Relaxed surfaces of CaCo2O4 (P2/m)

Miller indices refer to the conventional cell with roughly a = 4.9 Å, b = 2.9 Å, c = 5.7 Å, beta = 106.7°. A slab's termination, or an adsorbate's site, needn't be the most stable one. Unless it was free, the lattice is the bulk crystal's, which may come from another functional.

A (111) slab (5 Ca, 10 Co and 20 O atoms), relaxed in r2SCAN+rVV10:
35
Lattice="5.6271 0 0 0.1119 6.2026 0 0 0 23.7889" pbc="T T F"
O 4.392 3.918 7.516
Ca 3.255 5.826 7.522
O 1.625 3.992 7.572
Co 2.998 2.749 7.807
Co 0.169 2.756 7.787
O 1.589 1.443 7.865
O 4.393 1.459 7.894
O 0.123 2.649 9.641
O 2.914 2.615 9.638
Ca 1.558 4.529 9.737
Co 1.501 1.35 9.798
Co 4.311 1.364 9.81
O 2.903 0.071 9.931
O 0.062 0.098 9.979
O 1.428 1.27 11.714
O 4.236 1.296 11.75
Co 0 0 11.894
Co 2.814 0 11.894
Ca 0.056 3.101 11.894
O 1.503 4.907 12.039
O 4.311 4.933 12.075
O 5.677 6.105 13.81
O 2.836 6.132 13.858
Co 1.428 4.839 13.979
Co 4.238 4.852 13.991
Ca 4.181 1.674 14.052
O 5.616 3.554 14.148
O 2.825 3.588 14.151
O 1.346 4.744 15.895
O 4.15 4.759 15.924
Co 5.57 3.446 16.002
Co 2.741 3.454 15.982
O 4.114 2.211 16.217
Ca 2.484 0.377 16.266
O 1.347 2.285 16.273

A (110) slab (10 Ca, 20 Co and 40 O atoms), relaxed in r2SCAN+rVV10:
70
Lattice="6.7654 0 0 -0.255 8.7961 0 0 0 27.345" pbc="T T F"
O 5.971 1.163 7.428
Ca 0.974 2.827 7.44
O -0.087 7.158 8.037
O 3.202 2.499 8.103
O 1.553 4.798 8.107
Co 0.094 0.089 8.765
Co 5.154 2.054 8.792
Co 3.184 4.247 8.817
Co 1.479 6.542 8.788
O 4.983 3.851 9.353
O 3.227 6.06 9.402
O 1.524 8.334 9.42
O 0.104 1.849 9.516
Ca 5.417 6.2 9.569
Ca 2.325 1.676 9.971
O 0.98 6.083 10.513
O 6.078 8.307 10.481
O 4.544 1.656 10.581
O 2.793 3.86 10.566
Co 6.311 1.257 11.247
Co 4.54 3.451 11.208
Co 2.755 5.636 11.198
Co 1.021 7.844 11.218
O 4.52 5.248 11.817
O 1.296 0.827 11.91
O 6.285 3.022 11.901
O 2.754 7.41 11.871
Ca -0.056 5.247 12.352
Ca 3.537 0.781 12.494
O 5.775 0.727 13.034
O 4.041 2.972 12.985
O 2.24 5.147 12.996
O 0.526 7.357 13.009
Co 4.02 4.739 13.646
Co 0.778 0.317 13.699
Co 5.782 2.528 13.672
Co 2.271 6.926 13.672
O 5.788 4.329 14.311
O 4.017 6.495 14.336
O 2.303 8.705 14.349
O 0.757 2.084 14.36
Ca 1.26 4.275 14.851
Ca 4.599 8.605 14.993
O 5.279 2.035 15.444
O 3.502 4.229 15.435
O 1.788 6.443 15.474
O 0.023 8.604 15.528
Co 0.258 1.606 16.137
Co 5.252 3.799 16.098
Co 3.522 6.009 16.127
Co 1.788 8.216 16.147
O 2.005 1.196 16.779
O 0.254 3.4 16.764
O 3.563 7.769 16.832
O 5.231 5.545 16.864
Ca 2.473 3.381 17.374
O 4.694 3.207 17.829
Ca 5.891 7.653 17.776
O 3.018 5.518 17.925
O 1.315 7.792 17.943
O 6.581 1.205 17.992
Co 1.614 0.81 18.528
Co 6.409 3.002 18.553
Co 4.704 4.967 18.58
Co 3.064 7.31 18.557
O 3.245 0.258 19.238
O 1.596 2.558 19.242
O 4.63 6.694 19.308
Ca 3.824 2.229 19.905
O 5.593 3.893 19.917

A (001) slab (6 Ca, 12 Co and 24 O atoms), relaxed in r2SCAN+rVV10:
42
Lattice="5.6271 0 0 2.5896 4.9958 0 0 0 30.6743" pbc="T T F"
Ca 5.603 1.696 7.787
O 1.4 0.848 9.136
O 4.186 0.834 9.115
O 2.668 3.333 9.146
O 5.505 3.35 9.136
Co 1.301 2.502 10.135
Co 4.098 2.513 10.101
Co 2.598 4.98 10.101
Co 5.396 4.991 10.108
O 2.731 1.654 11.119
O 5.528 1.651 11.088
O 4.015 4.152 11.077
O 6.834 4.162 11.119
Ca 4.175 0.828 12.722
Ca 2.636 3.313 12.726
O 4.086 2.486 14.337
O 8.196 4.982 14.337
O 6.898 2.483 14.365
O 5.381 4.982 14.363
Co 2.702 1.643 15.337
Co 5.515 1.643 15.337
Co 3.996 4.14 15.337
Co 6.81 4.14 15.337
O 1.317 0.799 16.337
O 4.132 0.802 16.309
O 2.611 3.298 16.311
O 5.424 3.299 16.337
Ca 5.357 4.968 17.948
Ca 6.855 2.458 17.952
O 2.672 1.631 19.555
O 5.502 1.635 19.586
O 3.977 4.129 19.597
O 6.786 4.119 19.555
Co 4.102 0.783 20.54
Co 1.305 0.772 20.573
Co 2.597 3.29 20.566
Co 5.395 3.301 20.573
O 4.003 2.438 21.539
O 5.325 4.948 21.528
O 8.115 4.93 21.539
O 6.845 2.451 21.559
Ca 5.427 1.589 22.887
